Relaxed crystal structures

AgZnInS3 (Cm), relaxed in r2SCAN+rVV10:
{"group": "Cm", "cell": {"a": 13.256, "b": 3.94, "c": 5.726, "beta": 115.58}, "sites": [["Ag", "2a", 0, 0, 0], ["Zn", "2a", 0.3415, 0, 0.3518], ["In", "2a", 0.6699, 0, 0.6682], ["S", "2a", 0.1817, 0, 0.9468], ["S", "2a", 0.4968, 0, 0.2754], ["S", "2a", 0.8325, 0, 0.564]]}

CdIn2Po4 (I-4), relaxed in r2SCAN+rVV10:
{"group": "I-4", "cell": {"a": 6.429, "c": 12.809}, "sites": [["Cd", "2a", 0, 0, 0], ["In", "2b", 0, 0, 0.5], ["In", "2c", 0, 0.5, 0.25], ["Po", "8g", 0.2819, 0.221, 0.1399]]}
